Relaxed crystal structures

Sr6Nb7O21 (R-3), relaxed in r2SCAN+rVV10:
{"group": "R-3", "cell": {"a": 14.99, "c": 6.937}, "sites": [["Sr", "18f", 0.0463, 0.2349, 0.1706], ["Nb", "3a", 0, 0, 0], ["Nb", "18f", 0.0471, 0.2364, 0.6667], ["O", "9d", 0.5, 0, 0.5], ["O", "18f", 0.0256, 0.1224, 0.841], ["O", "18f", 0.0248, 0.6206, 0.8289], ["O", "18f", 0.0747, 0.8533, 0.4975]]}

Sr2NbO4 (I4/mmm), relaxed in r2SCAN+rVV10:
{"group": "I4/mmm", "cell": {"a": 3.991, "c": 12.722}, "sites": [["Sr", "4e", 0, 0, 0.3529], ["Nb", "2a", 0, 0, 0], ["O", "4c", 0, 0.5, 0], ["O", "4e", 0, 0, 0.1638]]}

Sr2NbO4 (I4/mmm), relaxed in PBEsol:
{"group": "I4/mmm", "cell": {"a": 3.996, "c": 12.566}, "sites": [["Sr", "4e", 0, 0, 0.3542], ["Nb", "2a", 0, 0, 0], ["O", "4c", 0, 0.5, 0], ["O", "4e", 0, 0, 0.1637]]}

Sr2Ag4Nb3O10 (Cmmm), relaxed in r2SCAN+rVV10:
{"group": "Cmmm", "cell": {"a": 3.952, "b": 34.784, "c": 3.948}, "sites": [["Nb", "2a", 0, 0, 0], ["Nb", "4i", 0, 0.1217, 0], ["Sr", "4j", 0, 0.4382, 0.5], ["Ag", "4j", 0, 0.2211, 0.5], ["Ag", "4i", 0, 0.2798, 0], ["O", "2b", 0.5, 0, 0], ["O", "2d", 0, 0, 0.5], ["O", "4i", 0, 0.0561, 0], ["O", "4j", 0, 0.1113, 0.5], ["O", "4i", 0, 0.3886, 0], ["O", "4i", 0, 0.1737, 0]]}

Sr2Hg2Nb3O10 (I4/mmm), relaxed in r2SCAN+rVV10:
{"group": "I4/mmm", "cell": {"a": 3.935, "c": 32.76}, "sites": [["Nb", "2a", 0, 0, 0], ["Nb", "4e", 0, 0, 0.1319], ["Sr", "4e", 0, 0, 0.4328], ["Hg", "4d", 0, 0.5, 0.25], ["O", "4c", 0, 0.5, 0], ["O", "4e", 0, 0, 0.0594], ["O", "8g", 0, 0.5, 0.1193], ["O", "4e", 0, 0, 0.1859]]}

Sr2Hg4Nb3O10 (Cmmm), relaxed in r2SCAN+rVV10:
{"group": "Cmmm", "cell": {"a": 3.932, "b": 39.843, "c": 3.933}, "sites": [["Nb", "2a", 0, 0, 0], ["Nb", "4i", 0, 0.1085, 0], ["Sr", "4j", 0, 0.4447, 0.5], ["Hg", "4j", 0, 0.1968, 0.5], ["Hg", "4i", 0, 0.2791, 0], ["O", "2b", 0.5, 0, 0], ["O", "2d", 0, 0, 0.5], ["O", "4i", 0, 0.0488, 0], ["O", "4j", 0, 0.0983, 0.5], ["O", "4i", 0, 0.4021, 0], ["O", "4i", 0, 0.1529, 0]]}

Sr2Ag2Hg2Nb3O10 (Cmmm), relaxed in r2SCAN+rVV10:
{"group": "Cmmm", "cell": {"a": 3.916, "b": 37.866, "c": 3.931}, "sites": [["Nb", "2a", 0, 0, 0], ["Nb", "4i", 0, 0.1144, 0], ["Sr", "4j", 0, 0.4418, 0.5], ["Hg", "4j", 0, 0.2091, 0.5], ["Ag", "4i", 0, 0.2774, 0], ["O", "2b", 0.5, 0, 0], ["O", "2d", 0, 0, 0.5], ["O", "4i", 0, 0.0515, 0], ["O", "4j", 0, 0.1036, 0.5], ["O", "4i", 0, 0.3968, 0], ["O", "4i", 0, 0.1612, 0]]}

Sr3Ag8TiNb3O13 (C2), relaxed in r2SCAN+rVV10:
{"group": "C2", "cell": {"a": 5.544, "b": 52.619, "c": 5.545, "beta": 90}, "sites": [["Ag", "4c", 0, 0, 0.2468], ["Ag", "4c", 0, 0.0814, 0.2529], ["Ag", "4c", 0, 0.5, 0.2532], ["Ag", "4c", 0, 0.5814, 0.2471], ["Ag", "4c", 0.2471, 0.0402, 0], ["Ag", "4c", 0.2469, 0.1216, 0.5], ["Ag", "4c", 0.2472, 0.5402, 0.5], ["Ag", "4c", 0.2469, 0.6216, 0], ["Sr", "2a", 0, 0.732, 0], ["Sr", "2a", 0, 0.8108, 0], ["Sr", "2a", 0, 0.8895, 0], ["Sr", "2b", 0, 0.232, 0.5], ["Sr", "2b", 0, 0.3108, 0.5], ["Sr", "2b", 0, 0.3895, 0.5], ["Ti", "2a", 0, 0.271, 0], ["Ti", "2b", 0, 0.8506, 0.5], ["Nb", "2a", 0, 0.1912, 0], ["Nb", "2a", 0, 0.3492, 0], ["Nb", "2a", 0, 0.4304, 0], ["Nb", "2b", 0, 0.6912, 0.5], ["Nb", "2b", 0, 0.7724, 0.5], ["Nb", "2b", 0, 0.9304, 0.5], ["O", "2a", 0, 0.1574, 0], ["O", "2a", 0, 0.2365, 0], ["O", "2a", 0, 0.3109, 0], ["O", "2a", 0, 0.3856, 0], ["O", "2a", 0, 0.4642, 0], ["O", "2b", 0, 0.6574, 0.5], ["O", "2b", 0, 0.736, 0.5], ["O", "2b", 0, 0.8107, 0.5], ["O", "2b", 0, 0.8851, 0.5], ["O", "2b", 0, 0.9641, 0.5], ["O", "4c", 0.2139, 0.2733, 0.283], ["O", "4c", 0.2139, 0.8483, 0.217], ["O", "4c", 0.217, 0.3483, 0.2861], ["O", "4c", 0.2169, 0.7733, 0.2139], ["O", "4c", 0.2483, 0.1991, 0.7484], ["O", "4c", 0.2484, 0.4225, 0.7484], ["O", "4c", 0.2484, 0.6991, 0.7517], ["O", "4c", 0.2483, 0.9225, 0.7516]]}

Sr2Ag4Nb3O10 (P-42m), relaxed in r2SCAN+rVV10:
{"group": "P-42m", "cell": {"a": 3.95, "c": 17.751}, "sites": [["Nb", "1a", 0, 0, 0], ["Nb", "2g", 0, 0, 0.2391], ["Sr", "2h", 0.5, 0.5, 0.1215], ["Ag", "4n", 0.2537, 0.2537, 0.443], ["O", "2e", 0.5, 0, 0], ["O", "2g", 0, 0, 0.1099], ["O", "4m", 0, 0.5, 0.2181], ["O", "2g", 0, 0, 0.3402]]}

Sr3Ag8TiNb3O13 (P-1), relaxed in r2SCAN+rVV10:
{"group": "P-1", "cell": {"a": 5.544, "b": 5.54, "c": 26.392, "alpha": 86.98, "beta": 86.99, "gamma": 89.92}, "sites": [["Sr", "2i", 0.25, 0.75, 0], ["Sr", "2i", 0.2106, 0.7105, 0.1575], ["Sr", "2i", 0.7106, 0.2106, 0.1575], ["Ti", "2i", 0.2301, 0.2301, 0.0795], ["Nb", "2i", 0.7308, 0.7308, 0.0767], ["Nb", "2i", 0.1902, 0.1901, 0.2391], ["Nb", "2i", 0.6902, 0.6901, 0.2392], ["O", "2i", 0.25, 0.2501, -0.0002], ["O", "2i", 0.4423, 0.5173, 0.0749], ["O", "2i", 0.0202, 0.9451, 0.0749], ["O", "2i", 0.5174, 0.0204, 0.0749], ["O", "2i", 0.9452, 0.4421, 0.0749], ["O", "2i", 0.2129, 0.2128, 0.1484], ["O", "2i", 0.7126, 0.7125, 0.1495], ["O", "2i", 0.4458, 0.4422, 0.2234], ["O", "2i", 0.9459, 0.4457, 0.2234], ["O", "2i", 0.4424, 0.9423, 0.2234], ["O", "2i", 0.9425, 0.9458, 0.2234], ["O", "2i", 0.1733, 0.1731, 0.3066], ["O", "2i", 0.6733, 0.673, 0.3068], ["Ag", "2i", 0.902, 0.1549, 0.3785], ["Ag", "2i", 0.4086, 0.1547, 0.3785], ["Ag", "2i", 0.9086, 0.6547, 0.3785], ["Ag", "2i", 0.402, 0.6548, 0.3785], ["Ag", "2i", 0.134, 0.8836, 0.4588], ["Ag", "2i", 0.6366, 0.8867, 0.4588], ["Ag", "2i", 0.1366, 0.3867, 0.4588], ["Ag", "2i", 0.634, 0.3835, 0.4588]]}

Sr3Ag8TiNb3O13 (P4/n), relaxed in r2SCAN+rVV10:
{"group": "P4/n", "origin": 2, "cell": {"a": 5.508, "c": 26.362}, "sites": [["Sr", "2a", 0.25, 0.75, 0], ["Sr", "4f", 0.25, 0.75, 0.1582], ["Ti", "2c", 0.25, 0.25, 0.0801], ["Nb", "2c", 0.25, 0.25, 0.923], ["Nb", "2c", 0.25, 0.25, 0.2415], ["Nb", "2c", 0.25, 0.25, 0.7585], ["O", "2c", 0.25, 0.25, -0.0004], ["O", "8g", 0.4565, 0.5401, 0.0753], ["O", "2c", 0.25, 0.25, 0.1488], ["O", "2c", 0.25, 0.25, 0.8502], ["O", "8g", 0.5025, 0.4974, 0.2251], ["O", "2c", 0.25, 0.25, 0.3087], ["O", "2c", 0.25, 0.25, 0.6912], ["Ag", "4f", 0.25, 0.75, 0.3414], ["Ag", "8g", 0.5, 0.5, 0.4179], ["Ag", "2b", 0.25, 0.75, 0.5], ["Ag", "2c", 0.25, 0.25, 0.5]]}

Sr3Ag8TiNb3O13 (P4/nmm), relaxed in r2SCAN+rVV10:
{"group": "P4/nmm", "origin": 2, "cell": {"a": 3.941, "c": 51.267}, "sites": [["Ag", "2a", 0.75, 0.25, 0], ["O", "2c", 0.25, 0.25, 0.0291], ["Nb", "2c", 0.25, 0.25, 0.0647], ["O", "4f", 0.75, 0.25, 0.0714], ["Sr", "2c", 0.25, 0.25, 0.8938], ["O", "2c", 0.25, 0.25, 0.1086], ["Ti", "2c", 0.25, 0.25, 0.1442], ["O", "4f", 0.75, 0.25, 0.1468], ["O", "2c", 0.25, 0.25, 0.1849], ["Sr", "2c", 0.25, 0.25, 0.8187], ["O", "4f", 0.75, 0.25, 0.2229], ["Nb", "2c", 0.25, 0.25, 0.2235], ["O", "2c", 0.25, 0.25, 0.2612], ["Sr", "2c", 0.25, 0.25, 0.734], ["O", "4f", 0.75, 0.25, 0.2991], ["Nb", "2c", 0.25, 0.25, 0.3069], ["O", "2c", 0.25, 0.25, 0.3418], ["Ag", "4f", 0.75, 0.25, 0.3752], ["Ag", "2c", 0.25, 0.25, 0.4164], ["Ag", "2c", 0.25, 0.25, 0.5839], ["Ag", "4f", 0.75, 0.25, 0.4582], ["Ag", "2c", 0.25, 0.25, 0.5001]]}
